Relaxed structures: P63/mmc C(0001) on P-3m1 Ge2Sb2Te5(0001)

3 cells of C(0001) on 1 of Ge2Sb2Te5(0001), with [01-10] along [11-20]; the film is strained by −0.2% and −0.2% in the plane and +0.2% along its normal. The learned potential PET-MAD placed the film on the substrate, for up to three pairs of terminations. DFT then relaxed up to 6 Å on each side of the interface, with the rest of the substrate held and the rest of the film rigid, and the same atoms of each slab alone.

The interface (C24Ge4Sb4Te10), relaxed in r2SCAN+rVV10:
42
Lattice="4.2433 0 0 -2.1216 3.6748 0 0 0 60.48" pbc="T T F"
Te 2.125 1.227 7.521
Sb 0.006 0.004 9.227
Te 0.002 2.452 11.243
Ge 2.122 1.225 12.903
Te 0 0 14.621
Ge 0 2.45 16.34
Te 2.122 1.225 17.999
Sb 0 0 20.029
Te 0 2.45 21.731
Te 2.122 1.225 24.842
Sb 0 0 26.544
Te 0 2.45 28.574
Ge 2.122 1.225 30.233
Te 0 0 31.952
Ge 0 2.45 33.67
Te 2.146 1.215 35.344
Sb 4.228 0.016 37.355
Te 0.026 2.445 39.06
C 1.43 0.023 42.592
C 2.843 0.02 42.592
C -0.692 1.247 42.592
C 0.722 1.245 42.592
C -1.4 2.47 42.591
C 1.431 2.473 42.592
C 0.041 0.072 45.98
C 1.454 0.07 45.98
C -0.668 1.295 45.98
C 2.162 1.297 45.98
C 0.041 2.522 45.98
C 1.454 2.52 45.98
C 0.024 0.036 49.353
C 2.853 0.036 49.352
C 0.732 1.261 49.352
C 2.146 1.261 49.353
C -1.39 2.486 49.352
C 0.024 2.486 49.353
C -0.01 0.026 52.856
C 1.405 0.025 52.856
C -0.717 1.25 52.856
C 2.112 1.25 52.856
C -0.01 2.475 52.856
C 1.405 2.475 52.856

The strained slab of P63/mmc C(0001) alone (C24), relaxed in r2SCAN+rVV10:
24
Lattice="4.2433 0 0 -2.1216 3.6748 0 0 0 24" pbc="T T F"
C 1.431 0.117 6.805
C 2.844 0.113 6.805
C -0.691 1.342 6.805
C 0.722 1.338 6.805
C -1.4 2.563 6.805
C 1.431 2.567 6.805
C 0.059 0.136 10.272
C 1.472 0.134 10.272
C -0.65 1.359 10.273
C 2.18 1.361 10.272
C 0.059 2.586 10.273
C 1.472 2.584 10.272
C 0.097 0.159 13.735
C 2.926 0.159 13.735
C 0.805 1.384 13.735
C 2.219 1.384 13.735
C -1.317 2.609 13.735
C 0.097 2.609 13.735
C 0.063 0.149 17.239
C 1.478 0.149 17.239
C -0.644 1.374 17.239
C 2.185 1.374 17.239
C 0.063 2.599 17.239
C 1.478 2.599 17.239
